Relaxed surfaces of BaNi9P5 (P63/mmc)

Miller indices refer to the conventional cell with roughly a = 6.5 Å, c = 10.8 Å. A slab's termination, or an adsorbate's site, needn't be the most stable one. Unless it was free, the lattice is the bulk crystal's, which may come from another functional.

A (0001) slab (4 Ba, 36 Ni and 20 P atoms), relaxed in r2SCAN:
60
Lattice="6.4691 0 0 0 11.2048 0 0 0 26.6061" pbc="T T F"
Ba 0 0.023 7.94
P 0 3.687 8.802
P 3.235 9.376 8.762
Ni 3.235 0.423 9.118
Ni 1.981 2.593 9.136
Ni 4.488 2.593 9.136
Ni 0 6.002 9.123
Ni 1.261 8.198 9.112
Ni 5.208 8.198 9.112
P 1.708 0.988 10.607
P 4.761 0.988 10.607
Ni 0 2.262 10.643
P 3.235 3.674 10.585
Ni 1.266 4.461 10.606
Ni 5.203 4.461 10.606
P 1.557 6.567 10.553
P 4.913 6.567 10.553
Ni 3.235 7.877 10.589
P 0 9.226 10.576
Ni 1.964 10.076 10.612
Ni 4.505 10.076 10.612
Ni 1.974 2.606 12.14
Ni 4.495 2.606 12.14
Ni 0 6.009 12.111
Ni 1.272 8.197 12.123
Ni 5.197 8.197 12.123
Ni 3.235 0.4 12.153
P 0 3.739 12.654
P 3.235 9.336 12.667
Ba 3.235 5.62 13.301
Ba 0 11.187 13.306
P 0 7.472 13.939
P 3.235 1.864 13.952
Ni 1.261 2.997 14.467
Ni 5.208 2.997 14.467
Ni 0 5.202 14.453
Ni 1.963 8.61 14.483
Ni 4.507 8.61 14.483
Ni 3.235 10.798 14.496
Ni 1.969 1.141 16
Ni 4.501 1.141 16
P 0 1.928 16.021
Ni 3.235 3.34 15.963
P 1.527 4.614 15.999
P 4.942 4.614 15.999
Ni 1.271 6.731 15.994
Ni 5.198 6.731 15.994
P 3.235 7.581 16.03
Ni 0 8.93 16.017
P 1.678 10.24 16.054
P 4.791 10.24 16.054
Ni 1.254 3.01 17.47
Ni 5.215 3.01 17.47
Ni 0 5.179 17.488
Ni 1.973 8.609 17.494
Ni 4.496 8.609 17.494
Ni 3.235 10.805 17.483
P 3.235 1.916 17.804
P 0 7.431 17.845
Ba 3.235 5.579 18.666

A (0001) slab (2 Ba, 18 Ni and 10 P atoms), relaxed in r2SCAN with the first 9 atoms held:
30
Lattice="6.4691 0 0 -3.2345 5.6024 0 0 0 25.9473" pbc="T T F"
Ni 3.235 0.4 12.139
Ni 1.964 2.601 12.139
Ni 4.505 2.601 12.139
P 0 3.735 12.644
Ba 0 0 13.303
P 3.235 1.867 13.962
Ni -1.271 3.001 14.467
Ni 1.271 3.001 14.467
Ni 0 5.202 14.467
Ba 0 0 7.967
P 0 3.735 8.697
Ni 3.235 0.411 9.096
Ni 1.973 2.596 9.096
Ni 4.496 2.596 9.096
P 1.712 0.988 10.591
P 4.757 0.988 10.591
Ni 0 2.268 10.592
P 3.235 3.626 10.591
Ni -1.27 4.468 10.592
Ni 1.27 4.468 10.592
Ni 1.966 1.135 15.968
Ni 4.503 1.135 15.968
P 0 1.942 16.03
Ni 3.235 3.332 15.968
P -1.553 4.631 16.03
P 1.553 4.631 16.03
Ni -1.262 3.007 17.456
Ni 1.262 3.007 17.456
Ni 0 5.192 17.456
P 3.235 1.867 17.747

A (10-12) slab (6 Ba, 54 Ni and 30 P atoms), relaxed in r2SCAN with the first 32 atoms held:
90
Lattice="6.4691 0 0 0 15.5666 0 0 0 27.4673" pbc="T T F"
Ba 0 7.501 11.789
Ba 3.235 15.285 11.789
Ni 0 11.016 12.152
Ni 3.235 8.597 12.349
P 3.235 3.009 12.368
P 0 13.483 12.611
Ni 1.964 4.821 12.757
Ni 4.505 4.821 12.757
Ni 0 0.238 12.905
Ni 1.262 2.413 12.943
Ni 5.207 2.413 12.943
Ni 1.964 12.316 13.035
Ni 4.505 12.316 13.035
P 1.704 10.085 13.051
P 4.766 10.085 13.051
P 3.235 6.615 13.56
P 0 4.356 13.908
P 1.531 0.886 14.416
P 4.938 0.886 14.416
Ni 1.271 14.22 14.433
Ni 5.198 14.22 14.433
Ni 1.973 8.557 14.524
Ni 4.496 8.557 14.524
Ni 3.235 10.732 14.563
Ni 1.271 6.149 14.71
Ni 5.198 6.149 14.71
P 3.235 13.054 14.856
Ni 0 2.373 15.118
P 0 7.961 15.099
Ni 3.235 15.52 15.315
Ba 3.235 3.469 15.678
Ba 0 11.252 15.678
Ba 0 3.657 8.008
P 0 7.166 8.365
Ni 3.235 15.188 8.441
Ni 0 12.559 8.631
P 3.235 1.853 8.898
P 1.449 14.137 8.974
P 5.02 14.137 8.974
Ni 3.235 4.257 9.138
Ni 1.941 6.481 9.054
Ni 4.528 6.481 9.054
Ni 1.238 8.815 9.072
Ni 5.231 8.815 9.072
Ni 1.287 0.734 9.331
Ni 5.182 0.734 9.331
P 0 10.559 9.771
P 3.235 8.348 9.997
P 1.677 4.95 10.488
P 4.792 4.95 10.488
Ni 1.947 2.705 10.584
Ni 4.522 2.705 10.584
Ni 1.284 12.642 10.636
Ni 5.185 12.642 10.636
Ni 0 14.724 10.69
Ni 2.001 10.257 10.851
Ni 4.468 10.257 10.851
P 0 1.521 10.989
Ni 3.235 6.383 11.229
P 3.235 12.064 11.177
Ni 0 4.019 11.433
Ni 3.235 6.935 16.015
Ni 0 4.6 16.238
P 0 14.491 16.245
P 3.235 9.451 16.465
Ni 1.244 0.734 16.61
Ni 5.225 0.734 16.61
Ni 3.235 11.833 16.773
Ni 1.934 13.894 16.833
Ni 4.535 13.894 16.833
Ni 1.306 8.235 16.9
Ni 5.163 8.235 16.9
P 1.585 6.017 17.022
P 4.884 6.017 17.022
P 0 2.589 17.5
P 3.235 0.379 17.738
Ni 1.954 10.248 18.118
Ni 4.515 10.248 18.118
Ni 0 6.704 18.314
Ni 2.003 2.11 18.421
Ni 4.466 2.11 18.421
Ni 1.285 4.417 18.369
Ni 5.185 4.417 18.369
P 0 9.196 18.449
P 1.779 12.392 18.525
P 4.691 12.392 18.525
Ni 3.235 13.955 18.814
Ni 0 11.361 19.019
P 3.235 3.793 19.059
Ba 0 15.044 19.442

A (10-11) slab (6 Ba, 54 Ni and 30 P atoms), relaxed in r2SCAN with the first 38 atoms held:
90
Lattice="6.4691 0 0 3.2345 12.1721 0 0 0 30.5435" pbc="T T F"
P 3.235 1.084 12.232
Ni 6.469 10.962 12.696
Ni 1.271 4.784 12.874
Ni 5.198 4.784 12.874
P 6.469 2.943 13.084
P 6.469 6.74 13.061
Ni 5.207 8.889 13.355
Ni 7.731 8.889 13.355
Ba 3.235 11.812 13.587
Ni 1.973 2.562 13.819
Ni 4.496 2.562 13.819
P 3.235 4.711 14.113
P 3.235 8.508 14.09
Ni 1.964 6.667 14.3
Ni 4.505 6.667 14.3
Ni 3.235 0.489 14.478
P 6.469 10.367 14.942
Ni 6.469 7.883 15.295
P 1.704 1.585 15.704
P 4.766 1.585 15.704
Ni 4.505 9.397 15.716
Ni 8.433 9.397 15.716
Ni 3.235 3.219 15.893
Ba 6.469 4.436 16.074
Ni 3.235 5.654 16.255
P 4.766 7.287 16.444
P 8.173 7.287 16.444
Ni 5.198 11.648 16.432
Ni 7.74 11.648 16.432
Ni 6.469 0.989 16.853
P 3.235 10.677 17.206
Ni 3.235 8.384 17.67
Ni 1.964 2.206 17.847
Ni 4.505 2.206 17.847
P 3.235 4.162 18.035
P 3.235 0.365 18.058
Ni 1.973 6.31 18.328
Ni 4.496 6.31 18.328
P 3.235 5.755 7.962
Ni 4.47 7.543 8.139
Ni 8.468 7.543 8.139
P 3.235 9.43 8.307
Ba 3.235 2.368 8.491
Ni 4.399 11.554 8.491
Ni 8.539 11.554 8.491
Ni 5.163 5.302 8.859
Ni 7.775 5.302 8.859
P 6.469 11.294 8.947
P 6.469 7.311 9.147
Ni 5.263 9.439 9.367
Ni 7.675 9.439 9.367
Ni 6.469 3.179 9.587
P 6.469 0.824 9.909
Ni 3.235 10.467 10.406
P 1.571 4.202 10.666
P 4.898 4.202 10.666
Ni 5.219 11.987 10.742
Ni 7.719 11.987 10.742
Ni 6.469 5.776 10.942
Ba 3.235 7.06 11.125
Ni 6.469 8.227 11.257
Ni 1.276 2.07 11.43
Ni 5.193 2.07 11.43
P 4.96 9.887 11.501
P 7.979 9.887 11.501
Ni 3.235 3.567 11.848
Ba 6.469 9.264 18.548
Ni 4.53 12.143 18.815
Ni 8.409 12.143 18.815
P 6.469 2.164 19.06
P 6.469 5.916 19.052
Ni 1.277 4.108 19.267
Ni 5.192 4.108 19.267
Ni 3.235 10.153 19.401
P 3.235 7.78 19.864
Ni 3.235 5.179 20.317
Ni 6.469 0.657 20.739
Ni 5.14 6.739 20.655
Ni 7.798 6.739 20.655
P 4.677 11.203 20.882
P 8.261 11.203 20.882
Ba 3.235 1.763 21.167
Ni 6.469 3.16 21.156
Ni 4.517 9.042 21.172
Ni 8.422 9.042 21.172
P 1.529 4.642 21.502
P 4.94 4.642 21.502
Ni 6.469 10.389 21.668
P 6.469 8.16 21.818
Ni 6.469 5.839 22.42

A (10-13) slab (8 Ba, 72 Ni and 40 P atoms), relaxed in r2SCAN with the first 47 atoms held:
120
Lattice="6.4691 0 0 3.2345 19.9813 0 0 0 28.5583" pbc="T T F"
Ni 3.235 6.81 12.012
Ni 4.505 16.632 12.12
Ni 8.433 16.632 12.12
Ni 6.469 9.221 12.29
P 6.469 15.406 12.308
P 4.766 18.825 12.539
P 8.173 18.825 12.539
P 6.469 2.346 12.715
P 3.235 4.63 12.813
Ba 3.235 13.479 12.764
P 1.704 8.132 12.99
P 4.766 8.132 12.99
P 6.469 11.551 13.22
Ni 6.469 17.736 13.239
Ni 1.964 10.325 13.408
Ni 4.505 10.325 13.408
Ni 6.469 0.166 13.516
Ni 1.271 3.949 13.851
Ni 5.198 3.949 13.851
Ni 6.469 13.772 13.96
P 3.235 16.594 13.973
Ni 1.973 6.347 14.138
Ni 4.496 6.347 14.138
Ba 3.235 1.132 14.279
Ni 5.207 15.898 14.421
Ni 7.731 15.898 14.421
P 6.469 5.651 14.585
Ni 3.235 8.473 14.599
Ni 4.505 18.295 14.707
Ni 8.433 18.295 14.707
Ni 6.469 2.098 15.042
Ni 5.198 11.92 15.15
Ni 7.74 11.92 15.15
Ni 3.235 4.509 15.32
P 3.235 10.693 15.338
P 4.938 14.112 15.568
P 8 14.112 15.568
P 6.469 17.615 15.745
Ba 6.469 8.766 15.794
P 3.235 19.898 15.843
P 1.531 3.42 16.02
P 4.938 3.42 16.02
P 3.235 6.839 16.25
Ni 3.235 13.023 16.269
Ni 1.271 5.612 16.438
Ni 5.198 5.612 16.438
Ni 6.469 15.435 16.546
P 6.469 6.227 7.882
Ni 3.235 3.292 8.143
Ba 3.235 10.492 8.331
Ni 1.943 5.493 8.463
Ni 4.526 5.493 8.463
Ni 5.24 7.759 8.828
Ni 7.698 7.759 8.828
Ni 1.955 1.428 9.15
Ni 4.514 1.428 9.15
Ni 6.469 11.447 9.15
P 1.63 3.63 9.435
P 4.839 3.63 9.435
Ni 3.235 14.04 9.425
P 6.469 0.24 9.456
P 3.235 7.085 9.644
P 5.007 12.92 9.729
P 7.932 12.92 9.729
Ba 6.469 18.04 9.704
P 6.469 9.302 9.853
Ni 6.469 2.489 10.207
P 3.235 16.115 10.314
Ni 3.235 4.86 10.493
Ni 5.184 14.949 10.527
Ni 7.754 14.949 10.527
Ni 3.235 18.408 10.818
P 3.235 1.296 10.909
Ni 1.995 8.724 10.88
Ni 4.475 8.724 10.88
Ni 5.171 11.124 11.114
Ni 7.767 11.124 11.114
Ba 6.469 5.852 11.294
Ni 1.258 0.584 11.377
Ni 5.211 0.584 11.377
Ni 1.961 3.008 11.641
Ni 4.508 3.008 11.641
P 3.235 10.43 11.582
Ni 6.469 13.141 11.561
Ni 5.195 19.24 16.916
Ni 7.743 19.24 16.916
Ni 3.235 9.097 16.979
P 6.469 11.773 17.015
Ni 1.259 1.681 17.182
Ni 5.21 1.681 17.182
Ba 3.235 16.376 17.269
Ni 1.958 11.13 17.452
Ni 4.512 11.13 17.452
P 3.235 0.969 17.65
Ni 6.469 3.838 17.738
Ni 5.245 13.49 17.666
Ni 7.693 13.49 17.666
Ni 1.95 7.3 18.029
Ni 4.519 7.3 18.029
Ni 6.469 17.388 18.049
P 6.469 6.136 18.25
Ni 3.235 19.756 18.347
P 3.235 12.937 18.657
P 1.788 9.343 18.791
P 4.681 9.343 18.791
Ba 3.235 4.205 18.87
P 6.469 15.164 18.885
P 6.469 2.02 19.101
Ni 6.469 8.22 19.12
P 4.86 18.607 19.115
P 8.078 18.607 19.115
Ni 1.956 0.825 19.407
Ni 4.513 0.825 19.407
Ni 3.235 10.807 19.459
Ni 4.474 14.447 19.722
Ni 8.464 14.447 19.722
Ni 5.171 16.731 20.063
Ni 7.767 16.731 20.063
Ni 6.469 18.931 20.404
P 3.235 15.965 20.642

A (20-23) slab (10 Ba, 90 Ni and 50 P atoms), relaxed in r2SCAN with the first 60 atoms held:
150
Lattice="6.4691 0 0 3.2345 27.3783 0 0 0 27.996" pbc="T T F"
P 1.531 7.827 11.993
P 4.938 7.827 11.993
Ni 4.505 19.576 11.984
Ni 8.433 19.576 11.984
P 3.235 21.425 12.111
Ba 3.235 24.765 12.217
P 6.469 0.727 12.322
Ni 1.271 2.575 12.45
Ni 5.198 2.575 12.45
P 1.704 14.324 12.44
P 4.766 14.324 12.44
Ni 1.964 12.117 12.774
Ni 4.505 12.117 12.774
Ni 3.235 15.896 12.924
Ni 1.973 0.218 12.976
Ni 4.496 0.218 12.976
P 6.469 4.465 12.99
Ni 6.469 20.592 13.183
Ni 6.469 25.438 13.247
Ba 6.469 17.061 13.322
P 6.469 23.098 13.287
Ni 6.469 8.683 13.398
P 6.469 11.023 13.358
Ni 6.469 13.53 13.462
P 3.235 2.278 13.655
Ni 1.262 6.524 13.669
Ni 5.207 6.524 13.669
Ni 3.235 18.225 13.721
Ni 4.505 22.004 13.871
Ni 8.433 22.004 13.871
Ni 1.964 4.168 14.195
Ni 4.505 4.168 14.195
P 4.766 19.797 14.205
P 8.173 19.797 14.205
P 3.235 6.016 14.322
Ba 3.235 9.356 14.428
P 3.235 12.696 14.534
Ni 1.964 14.545 14.661
Ni 4.505 14.545 14.661
P 4.938 26.294 14.652
P 8 26.294 14.652
Ni 5.198 24.087 14.985
Ni 7.74 24.087 14.985
Ni 3.235 0.487 15.135
Ni 5.207 12.188 15.187
Ni 7.731 12.188 15.187
P 3.235 16.434 15.201
Ni 6.469 5.183 15.394
Ba 6.469 1.652 15.534
P 6.469 7.69 15.498
Ni 6.469 10.029 15.458
Ni 3.235 20.652 15.609
P 3.235 22.992 15.57
Ni 3.235 25.499 15.673
Ni 3.235 2.816 15.933
P 6.469 14.248 15.866
Ni 4.496 18.494 15.88
Ni 8.442 18.494 15.88
Ni 1.964 6.595 16.083
Ni 4.505 6.595 16.083
P 3.235 4.462 7.851
Ni 2.002 6.198 8.254
Ni 4.467 6.198 8.254
Ni 1.302 3.89 8.633
Ni 5.167 3.89 8.633
P 3.235 8.013 8.761
Ni 3.235 24.187 8.94
Ni 6.469 1.602 8.979
Ba 3.235 20.455 9.037
P 6.469 5.769 9.223
P 3.235 26.412 9.196
Ni 2.067 10.036 9.355
Ni 4.402 10.036 9.355
Ni 6.469 21.637 9.512
P 5.009 23.227 9.575
P 7.929 23.227 9.575
Ni 5.188 25.417 9.678
Ni 7.75 25.417 9.678
Ni 1.205 7.798 9.824
Ni 5.265 7.798 9.824
P 6.469 9.691 9.763
Ba 6.469 12.918 9.949
P 6.469 16.204 9.966
P 1.603 2.425 10.141
P 4.866 2.425 10.141
Ni 5.234 17.945 10.402
Ni 7.704 17.945 10.402
Ni 1.304 0.229 10.566
Ni 5.165 0.229 10.566
Ni 6.469 3.899 10.742
Ni 1.942 15.651 10.785
Ni 4.527 15.651 10.785
P 6.469 19.772 10.812
Ni 3.235 8.62 11.029
P 3.235 11.163 11.027
Ni 3.235 13.482 11.132
Ba 3.235 5.143 11.159
Ni 6.469 24.019 11.218
P 6.469 26.454 11.184
Ni 3.235 1.625 11.27
P 3.235 17.634 11.383
Ni 6.469 6.261 11.472
Ni 5.163 21.967 11.455
Ni 7.775 21.967 11.455
Ni 1.248 10.033 11.66
Ni 5.221 10.033 11.66
Ni 5.195 16.156 16.409
Ni 7.743 16.156 16.409
P 1.684 4.374 16.454
P 4.785 4.374 16.454
P 6.469 17.975 16.525
Ba 6.469 21.352 16.633
P 6.469 24.614 16.79
Ni 5.236 26.448 16.854
Ni 7.702 26.448 16.854
Ni 1.284 8.692 17.046
Ni 5.185 8.692 17.046
P 1.439 10.876 17.067
P 5.03 10.876 17.067
Ni 6.469 12.501 17.254
P 3.235 1.071 17.429
Ni 4.514 24.129 17.405
Ni 8.424 24.129 17.405
P 3.235 7.672 17.628
Ni 3.235 17.031 17.635
Ni 3.235 22.053 17.62
Ni 3.235 5.236 17.71
Ni 3.235 9.944 17.719
P 3.235 19.674 17.662
Ba 3.235 13.525 17.82
P 3.235 26.302 17.962
Ni 1.941 3.059 18.093
Ni 4.528 3.059 18.093
Ni 6.469 14.891 18.102
Ni 5.14 18.516 18.247
Ni 7.798 18.516 18.247
Ni 1.238 0.747 18.412
Ni 5.231 0.747 18.412
Ba 6.469 5.978 18.746
P 4.944 16.298 18.7
P 7.994 16.298 18.7
P 6.469 2.48 18.876
Ni 4.516 20.69 19.186
Ni 8.422 20.69 19.186
P 4.67 22.877 19.248
P 8.268 22.877 19.248
Ni 3.235 24.498 19.383
P 6.469 19.703 19.657
Ni 6.469 17.315 19.822
Ni 6.469 21.933 19.902

A (11-23) slab (10 Ba, 90 Ni and 50 P atoms), relaxed in r2SCAN with the first 54 atoms held:
150
Lattice="11.2048 0 0 5.6024 14.5235 0 0 0 28.3622" pbc="T T F"
P 9.337 9.409 11.936
Ni 6.002 4.584 11.951
Ni 4.463 6.571 12.039
Ni 8.604 11.614 12.208
Ba 5.602 9.899 12.376
Ni 13.806 8.184 12.544
Ni 6.741 13.227 12.713
Ni 10.805 0.691 12.802
P 13.072 10.389 12.816
Ni 8.204 3.735 12.896
P 15.824 13.047 12.914
Ni 2.278 5.728 12.978
P 9.238 5.728 12.978
P 10.221 12.932 13.042
P 1.867 1.067 13.139
Ni 8.204 7.721 13.059
Ni 10.805 10.765 13.154
Ni 12.344 12.752 13.242
Ni 2.601 3.272 13.412
Ba 5.602 1.557 13.579
Ni 14.206 14.365 13.747
Ni 4.463 4.885 13.917
P 9.337 2.047 14.02
Ni 6.002 6.872 14.005
P 6.586 4.705 14.117
Ni 8.604 9.916 14.099
P 12.188 4.59 14.245
P 7.569 11.909 14.181
Ni 14.529 11.909 14.181
P 3.735 7.248 14.343
Ni 8.604 13.902 14.263
Ni 11.605 2.423 14.357
Ni 10.066 4.41 14.446
Ni 14.206 9.453 14.615
Ba 11.205 7.738 14.783
Ni 8.204 6.023 14.951
Ni 12.344 11.066 15.12
P 7.47 8.228 15.223
Ni 10.805 13.053 15.208
Ni 2.601 1.574 15.303
P 10.221 10.886 15.32
P 3.635 3.567 15.384
Ni 7.88 3.567 15.384
P 4.619 10.771 15.449
Ni 2.601 5.56 15.466
P 13.072 13.429 15.546
Ni 5.202 8.604 15.56
Ni 6.741 10.591 15.649
Ni 8.204 1.111 15.818
Ba 5.602 13.919 15.986
Ni 8.604 12.204 16.154
Ni 10.066 2.724 16.323
Ni 11.605 4.711 16.412
P 9.337 14.41 16.426
P 10.119 3.044 8.038
Ni 12.249 3.24 8.095
P 8.911 10.094 8.094
Ni 10.734 5.124 8.204
Ni 8.316 8.018 8.205
Ni 13.706 10.291 8.388
P 12.943 5.345 8.547
Ni 8.166 12.045 8.515
Ni 13.747 7.646 8.726
Ba 5.582 5.717 8.805
Ni 8.644 4.22 9.111
P 6.619 9.018 9.067
P 2.021 1.726 9.208
Ni 4.507 9.212 9.153
P 9.32 6.354 9.325
P 12.204 9.086 9.276
Ni 8.926 1.844 9.391
Ni 6.01 11.111 9.39
Ni 8.491 14.284 9.403
Ni 10.096 8.897 9.541
Ni 2.887 3.696 9.612
Ni 11.592 6.936 9.59
P 15.033 11.518 9.671
Ba 11.153 12.146 9.84
Ni 14.264 13.832 9.929
Ni 8.2 10.305 10.215
P 4.616 0.72 10.289
Ni 6.744 0.941 10.33
P 10.247 0.646 10.52
Ni 5.186 2.806 10.548
Ni 2.586 5.923 10.529
Ni 7.837 7.89 10.549
P 7.422 12.527 10.503
P 3.67 7.878 10.554
P 7.43 3.192 10.705
Ni 13.795 9.857 10.72
Ni 5.219 12.998 10.743
Ni 1.119 0.486 10.844
Ni 8.157 5.469 11.072
Ba 11.208 3.732 11.208
Ni 3.002 1.948 11.331
Ni 10.034 7.075 11.495
Ni 11.589 9.029 11.517
P 3.746 4.195 11.615
P 12.175 6.895 11.738
Ni 14.204 12.076 11.703
P 13.133 14.073 11.745
P 6.564 6.775 11.846
Ni 8.963 14.08 11.775
Ni 8.629 1.513 11.859
Ni 3.013 7.791 16.501
P 6.586 2.396 16.618
P 0.966 2.491 16.56
Ni 8.961 9.747 16.596
P 13.123 9.763 16.624
P 9.355 5.101 16.747
Ni 14.198 11.79 16.66
Ni 6.004 0.246 16.765
Ni 4.448 2.239 16.824
Ni 8.614 7.334 17.012
Ba 5.609 5.572 17.149
Ni 2.543 3.834 17.276
Ni 6.713 8.783 17.495
P 13.024 6.118 17.65
Ni 5.228 10.787 17.589
P 9.289 1.384 17.82
Ni 8.199 3.388 17.822
Ni 10.788 6.505 17.821
P 4.634 8.643 17.83
Ni 13.723 13.961 17.82
P 7.459 11.348 17.872
Ni 2.209 1.514 18.048
Ni 12.33 8.384 18.038
P 10.193 8.598 18.105
Ni 8.139 13.563 18.114
Ni 14.267 10.018 18.425
Ba 11.093 11.748 18.473
P 15.092 12.307 18.631
Ni 4.383 0.62 18.657
Ni 5.991 2.467 18.753
Ni 8.493 5.611 18.751
Ni 8.442 9.577 18.918
P 6.47 0.301 18.988
P 3.772 2.976 18.952
Ni 3.306 7.465 18.97
Ni 6.044 12.62 18.972
P 7.628 7.584 19.138
Ni 3.036 5.086 19.231
Ni 15.709 14.502 19.174
P 1.039 0.158 19.264
Ni 8.089 1.633 19.566
Ba 11.189 3.533 19.553
P 7.334 3.982 19.809
Ni 5.108 4.199 20.169
Ni 6.63 6.077 20.254
P 4.492 6.271 20.332

A (11-22) slab (8 Ba, 72 Ni and 40 P atoms), relaxed in r2SCAN with the first 46 atoms held:
120
Lattice="11.2048 0 0 0 12.5945 0 0 0 26.4119" pbc="T T F"
P 10.221 4.506 11.199
P 6.586 10.803 11.199
Ba 0 1.313 11.273
P 4.619 4.417 11.347
Ba 5.602 7.61 11.273
P 0.984 10.715 11.347
P 7.47 1.878 11.612
Ni 6.741 4.279 11.578
P 9.337 8.176 11.612
Ni 10.066 10.576 11.578
Ni 8.604 5.959 11.766
Ni 8.204 12.256 11.766
Ni 5.202 2.312 11.871
Ni 0.4 8.609 11.871
Ni 3.001 5.603 12.36
Ni 2.601 11.9 12.36
P 1.967 3.631 12.661
Ni 8.927 3.631 12.661
P 3.635 9.928 12.661
Ni 7.88 9.928 12.661
Ni 3.001 1.659 12.961
Ni 2.601 7.956 12.961
Ni 5.202 4.95 13.45
Ni 0.4 11.247 13.45
Ni 8.604 1.303 13.556
Ni 8.204 7.6 13.556
Ni 6.741 2.983 13.743
P 7.47 5.384 13.71
Ni 10.066 9.28 13.743
P 9.337 11.681 13.71
P 4.619 2.845 13.974
Ba 0 5.949 14.048
P 0.984 9.142 13.974
Ba 5.602 12.246 14.048
P 10.221 2.756 14.122
P 6.586 9.053 14.122
P 1.867 0.217 14.387
Ni 1.139 2.618 14.353
P 3.735 6.514 14.387
Ni 4.463 8.915 14.353
Ni 3.001 4.297 14.541
Ni 2.601 10.595 14.541
Ni 10.805 0.65 14.646
Ni 6.002 6.948 14.646
Ni 8.604 3.941 15.135
Ni 8.204 10.239 15.135
Ni 0.467 2.027 8.118
Ni 5.135 8.324 8.118
Ni 8.721 4.727 8.203
P 4.517 6.247 8.214
Ni 8.087 11.025 8.203
P 1.085 12.544 8.214
Ni 10.142 0.14 8.274
Ni 6.665 6.437 8.274
P 9.501 2.382 8.38
Ba 5.491 3.006 8.429
P 7.306 8.68 8.38
Ba 0.112 9.303 8.429
P 10.338 6.155 8.494
P 6.469 12.452 8.494
Ni 1.215 5.926 8.896
Ni 4.388 12.223 8.896
Ni 2.548 1.279 9.149
P 1.82 3.472 9.057
Ni 10.828 4.058 9.124
Ni 3.055 7.576 9.149
P 3.782 9.77 9.057
Ni 5.98 10.355 9.124
Ni 8.13 0.908 9.478
Ni 8.677 7.205 9.478
Ni 3.364 5.145 9.702
Ni 2.238 11.443 9.702
P 7.504 5.297 9.85
P 9.303 11.594 9.85
Ni 8.597 3.265 10.214
Ni 8.21 9.562 10.214
Ni 6.016 0.318 10.674
Ni 10.791 6.616 10.674
Ni 3.042 2.959 10.833
Ni 2.56 9.256 10.833
P 3.76 0.737 10.933
P 1.843 7.034 10.933
Ni 1.154 4.646 10.988
Ni 4.448 10.944 10.988
Ni 3.342 1.968 15.437
P 7.537 1.98 15.445
Ni 2.261 8.265 15.437
P 9.27 8.277 15.445
Ni 8.618 0.011 15.658
Ni 8.189 6.309 15.658
Ni 2.594 5.969 16.247
Ni 3.009 12.267 16.247
Ni 10.817 3.161 16.255
Ni 5.99 9.458 16.255
P 1.825 3.724 16.401
P 3.778 10.022 16.401
Ni 1.104 1.173 16.588
Ni 4.498 7.47 16.588
P 10.21 1.061 16.906
Ba 5.559 4.235 16.949
P 6.597 7.358 16.906
Ba 0.043 10.532 16.949
P 9.415 4.86 17.023
P 7.393 11.158 17.023
Ni 6.697 0.907 17.068
P 4.579 1.09 17.099
Ni 10.11 7.204 17.068
P 1.023 7.388 17.099
Ni 8.656 2.538 17.204
Ni 0.396 5.291 17.19
Ni 8.151 8.836 17.204
Ni 5.207 11.588 17.19
Ni 2.893 2.26 17.804
Ni 2.71 8.557 17.804
Ni 8.72 0.036 18.027
Ni 8.087 6.333 18.027
P 2.235 0.273 18.283
Ni 2.558 4.61 18.263
P 3.368 6.57 18.283
Ni 3.045 10.907 18.263
